Relaxed structures: amorphous SiO2/HfO2 with an oxide layer of 50% Ta and 50% Zr

Each slab has the added oxide between SiO2 below and HfO2 above. Learned potentials melted, quenched and relaxed it. DFT then relaxed only its middle, for up to 12 steps.

A slab (Hf24O114Si24Ta4Zr4), relaxed in r2SCAN:
170
Lattice="10.5 0 0 0 10.5 0 0 0 29" pbc="T T F"
O 5.556 5.339 5.054
O 2.915 6.08 5.08
O 3.831 10.454 5.093
O 4.749 7.971 5.174
O 6.627 9.704 5.197
O 1.243 9.675 5.328
O 7.293 3.114 5.606
Si 4.431 6.442 5.559
O 9.223 9.119 5.596
Si 5.069 9.499 5.633
O 1.045 4.351 5.714
O 0.517 7.113 5.713
Si 2.395 0.167 5.891
O 1.891 1.73 5.946
O 9.864 2.401 6.017
Si 1.555 5.878 5.97
Si 6.113 4.17 6.052
Si 0.204 8.68 6.104
Si 7.862 9.688 6.274
Si 0.844 2.901 6.451
O 4.822 3.277 6.524
Si 8.362 2.306 6.583
O 8.015 0.734 6.762
O 4.457 6.346 7.173
O 5.171 9.845 7.232
O 6.718 4.893 7.391
O 2.683 10.059 7.378
O 7.599 8.615 7.489
O 1.917 5.953 7.551
O 0.293 8.938 7.711
Si 4.509 2.993 8.104
O 8.348 3.036 8.054
O 0.941 3.118 8.064
Si 3.371 5.82 8.236
Si 4.021 10.445 8.213
O 3.85 1.557 8.303
Si 7.117 3.914 8.634
O 3.652 4.265 8.653
O 5.899 2.887 8.901
Si 7.641 8.316 9.082
Si 10.315 9.077 9.214
O 9.588 0.016 9.365
O 6.85 6.951 9.366
Si 0.425 3.56 9.536
O 9.18 7.972 9.483
O 3.622 6.685 9.568
O 4.119 9.824 9.668
O 10.039 4.922 9.787
O 9.995 2.409 10.108
O 7.377 4.544 10.067
O 7.048 9.377 10.151
O 0.974 8.976 10.324
Si 9.441 1.029 10.619
O 1.666 3.8 10.57
Si 7.055 6.008 10.656
O 7.903 1.103 11.12
Si 4.155 6.618 11.103
Si 4.057 9.704 11.289
Si 9.66 5.226 11.362
O 5.662 6.085 11.437
Si 7.034 10.257 11.537
O 8.407 6.257 11.55
O 4.083 8.126 11.647
Si 1.079 9.782 11.744
O 2.609 10.318 11.747
O 10.485 0.52 11.792
O 3.242 5.496 11.795
Si 1.858 4.74 11.873
O 5.42 10.437 11.853
O 0.606 5.885 11.96
O 9.488 3.936 12.308
O 7.846 9.688 12.811
O 0.473 8.845 12.924
O 1.698 3.86 13.23
O 3.659 1.853 13.748
O 2.631 6.977 13.84
Hf 0.665 7.108 14.002
O 3.512 9.518 14.02
Zr 10.093 3.321 14.146
O 4.324 4.495 14.314
Zr 9.22 9.846 14.345
O 8.909 1.661 14.607
Ta 2.941 3.254 14.728
O 10.487 5.342 14.716
O 9.246 7.721 14.795
Zr 4.399 0.479 15.024
O 6.196 1.428 14.96
O 0.441 10.443 15.108
O 8.456 4.039 15.211
O 1.073 2.591 15.345
Ta 3.088 8.161 15.257
O 5.754 9.358 15.321
O 1.303 7.852 15.751
Ta 7.45 2.384 15.851
Hf 8.885 5.913 15.853
Hf 4.947 5.253 16.054
O 6.953 6.646 16.125
O 8.204 9.894 16.132
O 3.297 1.853 16.244
O 4.366 7.152 16.157
O 6.267 3.743 16.342
O 3.171 4.26 16.469
Zr 1.347 0.781 16.614
Ta 6.788 8.531 16.562
O 3.181 9.854 16.55
O 7.726 1.677 17.604
O 9.476 5.543 17.63
O 0.204 9.495 17.809
O 10.4 1.599 17.85
O 5.516 8.886 17.968
O 4.81 4.984 18.098
Hf 8.957 0.012 18.166
Hf 3.749 3.164 18.176
O 7.991 8.629 18.207
O 5.047 1.533 18.268
O 2.346 0.935 18.631
Hf 3.828 10.07 18.59
O 2.168 3.428 19.222
O 2.628 8.683 19.251
O 7.452 3.86 19.459
Hf 9.133 5.29 19.526
Hf 6.532 1.938 19.559
Hf 0.842 2.038 19.639
O 7.52 6.546 19.631
Hf 0.74 8.699 19.582
O 7.578 0.154 19.701
Hf 5.917 5.288 19.716
Hf 6.564 8.609 19.759
O 10.334 0.021 20.112
O 4.968 3.392 20.103
O 10.062 3.528 20.135
O 10.223 6.991 20.076
O 5.126 7.126 20.164
O 5.044 10.24 20.175
O 0.978 1.749 21.787
O 6.228 1.749 21.785
O 0.98 5.249 21.789
O 6.229 5.251 21.787
O 0.982 8.744 21.792
O 6.23 8.747 21.788
O 8.951 1.748 21.979
O 3.702 1.757 21.981
O 3.7 5.26 21.983
O 8.952 5.252 21.983
O 8.954 8.749 21.982
O 3.702 8.755 21.982
Hf 4.817 0.005 22.269
Hf 10.068 0 22.27
Hf 4.817 3.508 22.269
Hf 10.067 3.5 22.27
Hf 4.819 7.006 22.271
Hf 10.071 7.001 22.274
Hf 7.479 1.748 23.37
Hf 2.231 1.755 23.371
Hf 7.482 5.25 23.372
Hf 2.231 5.256 23.375
Hf 7.483 8.749 23.372
Hf 2.234 8.753 23.376
O 0.936 0.005 23.744
O 6.184 0.003 23.744
O 0.935 3.506 23.745
O 6.185 3.504 23.743
O 6.19 7.001 23.745
O 3.378 0.007 23.794
O 8.627 -0.001 23.794
O 3.378 3.507 23.795
O 8.627 3.498 23.793
O 0.94 7 23.75
O 3.383 7.008 23.802
O 8.632 7.001 23.8

A slab (Hf24O114Si24Ta4Zr4), relaxed in r2SCAN:
170
Lattice="10.5 0 0 0 10.5 0 0 0 29" pbc="T T F"
O 7.792 6.409 5.133
O 9.318 0.576 5.247
O 5.131 6.697 5.241
O 4.4 3.028 5.323
O 6.5 4.325 5.286
O 0.735 9.336 5.271
O 9.634 3.344 5.417
O 1.735 3.892 5.508
O 2.828 7.731 5.53
O 7.236 1.981 5.572
O 10.344 5.91 5.624
Si 6.416 5.857 5.708
Si 8.843 1.992 5.907
Si 5.953 2.95 5.888
O 9.013 8.357 5.886
Si 0.259 4.372 6.027
Si 9.833 9.723 5.983
Si 9.035 6.769 6.088
Si 2.049 9.017 6.128
Si 3.193 3.701 6.236
O 2.794 10.474 6.235
Si 3.943 6.858 6.343
O 3.531 5.275 6.717
O 6.294 5.914 7.337
O 3.059 2.506 7.358
O 9.304 1.963 7.476
O 5.747 2.725 7.477
Si 2.815 0.906 7.588
O 4.352 7.884 7.58
O 1.593 8.544 7.611
O 9.842 10.011 7.583
O 0.318 4.396 7.655
O 8.743 6.346 7.661
Si 10.226 0.905 8.31
O 1.346 0.961 8.279
Si 7.461 5.685 8.439
O 3.918 0.04 8.473
O 7.516 4.09 8.756
Si 4.247 8.957 8.81
Si 6.394 2.9 8.936
O 1.332 6.426 8.999
Si 0.512 5.029 9.143
Si 1.562 7.995 9.126
O 5.723 8.875 9.496
O 7.202 1.668 9.604
O 9.745 1.002 9.848
O 5.126 3.271 9.848
O 7.124 6.515 9.793
O 3.021 8.405 9.75
O 9.603 5.196 9.874
O 1.512 4.166 10.108
O 0.392 8.594 10.093
Si 6.783 8.025 10.358
O 8.25 8.729 10.459
Si 8.455 1.587 10.661
Si 9.671 8.376 11.14
O 8.746 3.018 11.329
Si 5.108 3.663 11.428
Zr 8.356 4.932 11.478
Si 2.065 4.287 11.624
O 6.386 4.623 11.636
O 3.676 4.385 11.703
O 9.679 6.885 11.821
O 6.165 7.735 11.8
O 8.122 0.556 11.875
O 5.213 2.28 12.306
O 1.566 2.93 12.352
O 1.473 5.612 12.423
O 10.133 9.085 12.584
Ta 0.749 7.225 13.165
Si 6.059 8.345 13.291
O 4.849 9.472 13.315
O 10.249 1.221 13.382
Si 1.183 1.902 13.519
O 8.625 5.08 13.468
O 2.336 8.219 13.535
O 2.338 0.734 13.614
O 7.48 9.048 13.627
Ta 8.767 10.48 13.595
Zr 5.611 1.987 14.188
O 6.447 3.724 14.308
O 5.772 7.163 14.327
Ta 3.305 9.809 14.419
O 7.551 1.194 14.529
Si 7.771 4.517 14.692
O 4.011 3.12 14.768
O 1.161 2.767 14.907
O 0.372 7.039 14.89
O 2.49 5.521 15.209
O 4.441 0.57 15.454
O 9.36 10.203 15.495
Ta 2.586 3.739 15.649
O 8.638 3.528 15.681
O 4.079 8.58 15.829
O 1.783 9.441 15.784
O 7.354 5.614 15.862
Hf 2.392 7.337 16.051
Zr 5.787 7.077 16.317
Hf 8.576 1.526 16.454
O 6.457 8.891 16.897
Hf 0.218 9.777 17.01
O 0.154 1.255 17.091
O 6.639 1.611 17.215
O 4.027 6.528 17.218
O 2.881 3.448 17.43
Zr 4.837 10.256 17.412
Hf 8.304 4.638 17.531
O 1.446 7.346 17.713
O 9.533 8.281 17.779
O 9.133 2.855 17.938
O 6.99 6.674 18.108
O 8.742 0.158 18.24
O 3.6 0.968 18.486
O 9.743 5.464 18.463
Hf 7.692 8.914 18.551
O 3.602 8.982 18.561
O 6.948 4.066 18.863
O 0.887 10.292 19.008
O 6.19 10.317 19.055
Hf 10.201 1.584 19.173
Hf 3.233 6.819 19.216
Hf 10.42 7.079 19.231
Hf 6.662 1.865 19.289
Hf 3.082 3.589 19.389
O 1.966 5.246 19.416
O 4.479 5.088 19.453
Hf 6.256 5.807 19.74
Hf 2.708 10.282 19.749
O 1.464 2.388 19.95
O 4.944 2.569 20.032
O 5.074 7.478 20.034
O 8.535 7.771 20.021
O 8.468 2.122 20.124
O 1.646 7.939 20.094
O 3.232 6.39 21.643
O 6.733 6.39 21.645
O 10.232 6.389 21.644
O 3.229 1.139 21.652
O 6.73 1.139 21.653
O 10.232 1.138 21.652
O 3.228 3.665 21.839
O 6.73 3.666 21.841
O 10.232 3.665 21.842
O 3.236 8.918 21.84
O 6.735 8.919 21.838
O 10.231 8.916 21.841
Hf 1.48 2.547 22.134
Hf 8.48 2.55 22.133
Hf 4.979 2.55 22.131
Hf 1.484 7.802 22.124
Hf 4.985 7.802 22.125
Hf 8.482 7.801 22.127
Hf 3.231 5.138 23.227
Hf 6.732 5.138 23.229
Hf 10.233 5.137 23.229
Hf 3.234 10.385 23.234
Hf 6.733 10.386 23.235
Hf 10.232 10.385 23.235
O 1.479 1.178 23.61
O 4.977 1.182 23.607
O 8.483 1.18 23.607
O 1.48 6.43 23.596
O 4.982 6.433 23.599
O 8.484 6.431 23.601
O 1.482 3.988 23.659
O 4.979 3.992 23.653
O 8.48 3.99 23.656
O 1.484 9.236 23.654
O 4.987 9.238 23.656
O 8.48 9.237 23.659

A slab (Hf24O114Si24Ta4Zr4), relaxed in r2SCAN:
170
Lattice="10.5 0 0 0 10.5 0 0 0 30" pbc="T T F"
O 3.676 7.601 5.464
O 3.082 10.198 5.597
O 5.307 5.463 5.679
O 2.122 2.226 5.76
O 2.661 4.949 5.754
O 0.123 4.007 5.955
O 5.762 9.239 5.97
Si 3.829 6.07 6.061
Si 4.127 9.036 6.143
O 0.396 0.261 6.188
O 7.866 4.524 6.213
O 7.292 7.121 6.204
Si 1.979 0.696 6.336
O 8.884 2.026 6.313
Si 1.704 3.715 6.317
O 8.358 9.813 6.267
Si 9.169 3.607 6.638
Si 6.698 5.622 6.56
Si 7.172 8.71 6.636
Si 9.377 0.523 6.766
O 3.804 6.419 7.644
O 4.008 9.13 7.759
O 2.336 0.606 7.931
O 1.901 3.538 7.92
O 6.119 5.39 8.111
O 9.402 3.874 8.223
O 7.287 8.563 8.27
O 9.405 0.626 8.393
O 8.967 6.445 8.507
Si 4.685 5.792 8.835
Si 3.455 10.267 8.755
Si 9.754 5.168 9.128
O 0.86 5.498 9.18
Si 8.414 7.812 9.181
O 4.608 0.813 9.277
Si 1.999 4.326 9.318
O 9.716 8.795 9.367
O 3.567 4.742 9.491
Si 9.754 10.371 9.766
O 2.797 9.392 9.931
O 5.175 6.617 10.12
O 0.564 0.323 10.61
O 1.341 3.481 10.566
O 9.441 4.723 10.67
O 7.9 7.645 10.709
O 8.605 0.309 10.775
Si 4.82 1.095 10.866
O 6.358 1.4 11.07
O 4.042 2.373 11.483
Si 0.165 4.103 11.548
Si 3.156 9.174 11.491
Si 4.864 6.685 11.714
O 4.306 10.306 11.736
O 3.635 7.708 11.845
Si 7.495 0.606 11.861
Si 0.947 0.226 12.196
Si 7.448 8.103 12.203
O 1.823 9.374 12.378
O 7.01 9.655 12.355
O 4.506 5.342 12.502
O 6.132 7.251 12.518
O 1.939 1.418 12.611
O 0.9 5.151 12.551
O 10.17 3.099 12.764
Si 3.294 2.193 12.902
O 7.882 1.56 13.106
O 10.223 0.275 13.222
O 8.511 7.842 13.39
O 2.826 3.617 13.539
O 4.23 1.53 14.057
Ta 0.921 4.053 14.157
Ta 9.306 1.593 14.355
Hf 4.046 5.17 14.388
O 2.956 6.928 14.583
O 0.538 2.349 14.97
O 10.227 5.206 14.981
O 5.221 3.717 15.132
O 0.32 8.289 15.137
Zr 8.816 8.219 15.288
Si 4.918 2.179 15.386
O 2.861 9.852 15.385
O 8.829 0.091 15.461
O 8.51 2.962 15.535
O 5.416 6.243 15.461
O 2.268 4.601 15.684
Ta 2.09 8.133 15.661
O 6.759 8.882 15.847
O 6.146 1.259 15.883
O 8.081 6.552 16.194
Zr 8.946 4.694 16.452
O 3.812 2.138 16.651
Ta 5.799 7.473 16.697
Zr 7.369 0.168 16.946
Hf 2.683 0.473 17.027
O 1.506 6.748 17.039
Si 1.622 5.126 17.091
O 4.018 7.902 17.191
O 0.196 4.51 17.453
O 8.91 8.895 17.523
O 1.607 9.213 17.455
O 2.614 4.639 18.342
O 8.337 1.305 18.426
O 6.284 6.839 18.434
O 3.862 10.272 18.391
O 2.048 1.799 18.534
O 8.367 4.307 18.476
O 6.406 9.57 18.451
O 5.57 1.689 18.569
Hf 0.148 8.405 18.607
Hf 3.883 2.888 18.792
O 5.498 4.213 18.767
Hf 7.075 2.887 19.12
O 9.385 6.843 19.07
Hf 3.178 8.442 19.122
Hf 7.712 8.195 19.324
O 1.515 7.193 19.588
O 1.494 9.62 19.841
O 3.947 6.741 20.029
O 9.483 9.276 19.992
Hf 5.436 0.225 20.101
Hf 8.953 5.301 20.197
Hf 5.604 5.65 20.204
Zr 2.151 5.442 20.259
Hf 8.847 0.626 20.363
Hf 1.893 0.931 20.382
O 3.843 1.632 20.441
O 0.052 1.547 20.62
O 7.351 6.681 20.649
O 7.073 1.568 20.669
O 3.764 4.219 20.695
O 0.3 4.576 20.693
O 4.016 9.34 20.741
O 7.251 4.157 20.761
O 7.143 9.506 20.794
O 2.013 0.136 22.398
O 5.514 0.139 22.392
O 9.005 0.138 22.394
O 2.015 5.387 22.402
O 5.518 5.39 22.404
O 9.007 5.388 22.406
O 2.018 2.858 22.591
O 5.515 2.861 22.596
O 9.013 2.862 22.594
O 2.017 8.108 22.593
O 5.519 8.108 22.597
O 9.016 8.108 22.593
Hf 0.266 3.975 22.883
Hf 3.767 3.975 22.884
Hf 7.264 3.978 22.887
Hf 0.265 9.223 22.879
Hf 3.769 9.222 22.877
Hf 7.266 9.224 22.878
Hf 2.016 1.386 23.981
Hf 5.514 1.384 23.98
Hf 9.012 1.387 23.98
Hf 2.017 6.638 23.985
Hf 5.518 6.637 23.99
Hf 9.015 6.638 23.989
O 0.258 0.091 24.35
O 3.768 0.088 24.351
O 7.261 0.091 24.352
O 0.267 2.531 24.403
O 3.763 2.53 24.41
O 7.264 2.533 24.41
O 0.267 5.341 24.357
O 3.766 5.34 24.359
O 7.263 5.341 24.368
O 0.267 7.784 24.408
O 3.767 7.783 24.408
O 7.269 7.786 24.412

A slab (Hf24O114Si24Ta4Zr4), relaxed in r2SCAN:
170
Lattice="10.5 0 0 0 10.5 0 0 0 30" pbc="T T F"
O 2.317 4.683 5.418
O 4.77 3.497 5.611
O 10.159 4.002 5.58
O 4.715 6.122 5.688
O 7.372 3.883 5.97
Si 3.841 4.795 6.01
O 1.594 2.268 6.191
Si 1.159 3.825 6.206
O 6.919 7.622 6.222
O 6.469 1.469 6.443
Si 6.066 3.047 6.494
Si 8.874 3.632 6.532
O 2.811 0.039 6.564
O 8.157 9.908 6.565
Si 5.41 7.195 6.698
O 8.982 2.022 6.825
O 4.389 8.449 6.766
O 9.612 7.793 6.979
Si 7.846 0.887 7.121
Si 8.081 8.376 7.106
Si 2.26 1.358 7.34
Si 3.17 9.232 7.457
O 3.602 4.779 7.609
O 1.856 8.238 7.624
O 1.033 4.197 7.793
O 8.996 4.578 7.854
O 5.712 3.369 8.066
Si 0.318 7.854 8.099
O 3.384 2.216 8.153
O 5.585 6.609 8.213
O 1.217 0.791 8.443
Si 4.162 3.597 8.552
O 7.768 0.681 8.706
Si 10.361 4.846 8.707
O 7.567 8.204 8.665
O 3.718 9.927 8.834
O 0.245 6.421 8.873
O 10.392 9.069 9.076
Si 6.444 7.303 9.399
Si 0.498 0.008 9.624
O 9.796 0.959 10.037
O 3.941 4.042 10.069
O 10.217 4.204 10.149
Si 8.217 1.055 10.182
O 5.412 8.261 10.18
Si 4.069 9.154 10.245
O 7.104 6.235 10.402
O 8.047 2.606 10.609
O 2.838 8.161 10.726
O 1.344 0.243 11.017
Si 9.269 3.49 11.247
O 7.759 0.043 11.348
O 4.421 10.235 11.412
Si 4.146 4.447 11.625
Si 7.061 5.461 11.84
O 5.736 4.529 11.88
O 3.384 5.864 11.978
O 10.358 2.604 12.07
O 8.446 4.629 12.058
Si 0.621 1.151 12.225
Si 2.867 7.397 12.189
O 3.562 3.224 12.493
O 10.016 0.188 12.872
Si 8.424 10.403 12.856
O 6.904 6.497 13.045
O 3.929 8.32 13.026
Si 4.544 9.834 12.983
O 1.581 7.572 13.182
O 1.832 1.401 13.26
O 8.314 8.892 13.372
O 4.365 0.864 13.644
Si 3.23 2.113 13.618
O 7.651 0.999 13.775
O 5.804 9.46 13.937
Zr 7.059 7.817 14.441
O 3.293 2.755 15.06
Ta 1.708 8.119 15.079
Zr 6.279 0.657 15.166
O 2.898 9.55 15.191
O 0.005 8.79 15.543
O 2.713 6.615 15.585
O 6.01 6.485 15.878
O 8.478 7.265 15.856
O 7.313 9.672 16.021
O 8.28 4.509 16.3
O 7.069 2.04 16.425
O 4.621 0.749 16.49
Zr 9.06 9.189 16.873
O 9.658 1.3 16.982
Hf 3.607 2.566 17.036
O 4.162 4.451 16.991
Hf 4.188 6.354 16.957
O 2.13 1.047 17.07
Ta 3.341 9.837 17.128
Ta 8.529 2.876 17.207
Ta 7.549 6.149 17.172
O 1.913 8.429 17.176
O 4.646 8.459 17.273
O 8.165 7.805 18.175
Hf 0.651 1.339 18.424
O 5.917 6.494 18.398
O 10.234 3.288 18.469
O 10.345 9.761 18.507
O 4.819 2.411 18.689
O 2.281 3.04 18.731
O 8.366 5.369 18.696
O 2.893 6.321 18.783
O 7.675 2.74 18.883
O 0.231 6.487 18.855
O 2.49 9.966 18.949
O 7.643 10.174 18.899
Zr 6.263 8.446 19.046
O 5.072 10.177 18.961
Hf 1.236 8.215 19.198
Hf 1.175 4.765 19.251
Hf 6.301 1.245 19.425
O 10.123 1.255 20.21
Hf 8.989 6.433 20.33
Hf 3.744 2.908 20.428
Hf 9.046 9.99 20.403
Hf 8.935 3.165 20.502
O 4.895 4.568 20.528
Hf 3.993 6.26 20.522
O 4.897 8.114 20.479
O 10.152 8.27 20.555
Hf 3.73 10.062 20.551
O 10.28 4.711 20.677
O 7.601 8.148 20.767
O 2.462 1.213 20.904
O 5.002 1.264 20.943
O 2.386 4.719 20.872
O 2.383 8.232 20.877
O 7.692 1.249 20.966
O 7.768 4.721 21.012
O 3.561 2.956 22.565
O 8.812 2.953 22.568
O 3.556 6.463 22.563
O 8.809 6.452 22.567
O 8.814 9.947 22.569
O 3.563 9.954 22.561
O 1.036 2.956 22.757
O 6.288 2.954 22.762
O 1.032 6.456 22.756
O 6.283 6.454 22.759
O 1.037 9.955 22.756
O 6.288 9.954 22.762
Hf 2.153 1.205 23.046
Hf 2.15 4.707 23.047
Hf 2.152 8.206 23.045
Hf 7.403 1.203 23.055
Hf 7.4 4.706 23.053
Hf 7.402 8.204 23.052
Hf 4.816 2.953 24.149
Hf 10.068 2.953 24.15
Hf 4.813 6.455 24.147
Hf 10.066 6.454 24.149
Hf 4.816 9.953 24.146
Hf 10.071 9.951 24.148
O 3.525 1.206 24.518
O 8.777 1.206 24.524
O 3.521 4.709 24.518
O 8.774 4.706 24.523
O 3.523 8.21 24.519
O 8.774 8.203 24.525
O 0.717 1.203 24.57
O 5.965 1.203 24.575
O 0.715 4.705 24.572
O 5.961 4.705 24.575
O 0.717 8.204 24.572
O 5.964 8.202 24.575

A slab (Hf24O114Si24Ta4Zr4), relaxed in r2SCAN:
170
Lattice="10.5 0 0 0 10.5 0 0 0 30" pbc="T T F"
O 1.498 8.148 5.388
O 4.139 8.991 5.517
O 9.318 9.075 5.489
O 3.448 6.298 5.807
O 6.758 9.815 5.757
Si 2.994 7.885 5.99
Si 0.307 8.926 6.179
O 0.81 10.486 6.282
Si 5.265 9.789 6.443
Si 8.231 9.89 6.416
O 5.073 0.924 6.618
O 8.931 0.849 6.807
O 4.364 3.748 6.848
O 0.397 2.699 7.06
Si 3.603 5.219 7.068
Si 0.012 1.104 7.17
Si 4.455 2.186 7.455
O 2.082 4.79 7.499
O 2.825 8.132 7.598
O 10.45 8.149 7.597
O 2.952 1.601 7.653
O 5.263 8.869 7.821
O 8.076 9.159 7.849
Si 1.056 3.74 8.168
O 4.382 6.175 8.176
O 8.307 6.559 8.268
Si 9.045 8.014 8.426
Si 4.171 7.804 8.457
O 0.596 0.721 8.668
O 5.297 2.321 8.854
Si 2.056 1.378 8.986
O 6.665 4.502 8.969
O 10.365 4.466 8.975
O 1.798 2.932 9.376
Si 7.471 5.806 9.448
Si 5.91 3.394 9.84
O 9.445 8.298 9.96
O 6.351 6.73 10.129
O 4.155 8.016 10.063
O 2.749 0.601 10.211
Si 10.047 4.867 10.537
O 8.501 5.345 10.601
O 4.597 3.865 10.655
O 7.021 2.879 10.903
Si 5.133 7.187 11.084
O 0.333 6.101 11.263
O 10.183 3.482 11.387
O 1.671 8.995 11.411
Si 2.615 10.299 11.621
Zr 10.345 8.025 11.655
O 4.204 6.08 11.843
Si 4.405 4.506 12.118
O 4.149 10.251 12.224
O 5.841 7.963 12.268
Si 6.834 3.023 12.51
O 8.493 8.307 12.56
O 1.873 0.66 12.82
Si 9.834 2.829 12.806
O 9.882 1.201 12.891
O 5.995 1.715 12.885
O 3.165 3.75 12.856
O 5.836 4.264 12.898
O 8.292 3.198 13.221
Si 7.039 8.449 13.237
Si 5.19 0.39 13.299
Si 0.515 0.258 13.581
O 0.234 9.154 13.63
O 6.378 9.881 13.681
O 0.527 3.352 13.828
Si 2.074 3.922 14.049
O 2.091 5.504 14.336
O 4.349 0.925 14.609
O 7.045 7.549 14.588
O 0.547 0.49 15.214
O 8.451 9.842 15.279
O 2.483 3.024 15.372
O 0.346 6.874 15.591
Zr 10.095 8.85 15.696
O 4.187 6.429 15.927
Ta 2.321 6.683 15.861
Si 7.226 7.434 16.173
Ta 4.265 1.814 16.26
Zr 0.881 2.039 16.47
O 6.62 5.973 16.509
O 8.808 7.203 16.563
O 10.432 3.941 16.715
O 4.844 3.646 16.794
O 2.126 8.379 16.83
Zr 7.813 0.197 16.927
O 5.86 1.061 16.894
O 2.723 1.108 16.964
O 9.213 1.729 17.137
O 6.583 8.66 17.053
O 1.884 5.594 17.222
Ta 10.228 5.783 17.271
Ta 5.055 5.49 17.367
O 9.55 9.538 17.484
O 8.83 5.114 18.396
O 0.9 2.061 18.563
O 0.252 7.1 18.638
O 4.459 7.066 18.556
Hf 9.452 3.121 18.709
O 6.36 5.094 18.816
Hf 2.418 8.535 18.875
O 3.914 4.594 19.012
O 4.1 9.654 18.995
O 7.555 10.127 19.009
O 4.048 2.06 19.054
O 7.511 2.497 19.102
O 0.661 4.486 19.134
O 7.68 7.511 19.124
Hf 5.933 8.559 19.204
O 0.787 9.628 19.22
Hf 9.346 8.646 19.336
Hf 5.684 3.233 19.444
Hf 2.352 3.295 19.482
O 2.368 7.057 20.274
O 9.542 1.833 20.371
Hf 7.657 5.903 20.39
Hf 4.101 0.562 20.54
Hf 4.156 5.994 20.528
Hf 0.694 0.618 20.557
Hf 7.654 0.906 20.581
Hf 0.51 5.912 20.553
O 5.823 7.119 20.725
O 2.292 1.849 20.843
O 9.428 7.134 20.802
O 5.825 1.801 20.875
O 5.863 9.807 20.919
O 5.769 4.503 21.048
O 2.37 4.599 21.044
O 9.256 4.592 20.955
O 2.457 9.814 21.007
O 9.332 9.893 20.975
O 0.607 0.48 22.649
O 4.092 0.473 22.643
O 7.612 0.475 22.648
O 0.609 5.73 22.643
O 4.109 5.726 22.646
O 7.59 5.729 22.648
O 0.603 3.207 22.846
O 4.101 3.196 22.83
O 7.597 3.202 22.836
O 4.105 8.449 22.838
O 0.607 8.453 22.835
O 7.609 8.453 22.846
Hf 2.355 4.32 23.127
Hf 5.847 4.322 23.131
Hf 9.35 4.317 23.129
Hf 2.356 9.57 23.129
Hf 5.855 9.564 23.127
Hf 9.359 9.571 23.135
Hf 0.603 1.734 24.232
Hf 4.099 1.733 24.224
Hf 7.6 1.736 24.226
Hf 0.607 6.986 24.226
Hf 4.104 6.982 24.23
Hf 7.603 6.982 24.232
O 2.351 0.442 24.604
O 5.85 0.442 24.591
O 9.357 0.443 24.606
O 2.357 5.692 24.598
O 5.849 5.69 24.609
O 9.352 5.692 24.595
O 2.357 2.884 24.655
O 5.847 2.882 24.655
O 9.345 2.883 24.654
O 2.354 8.134 24.656
O 5.854 8.132 24.657
O 9.359 8.132 24.658
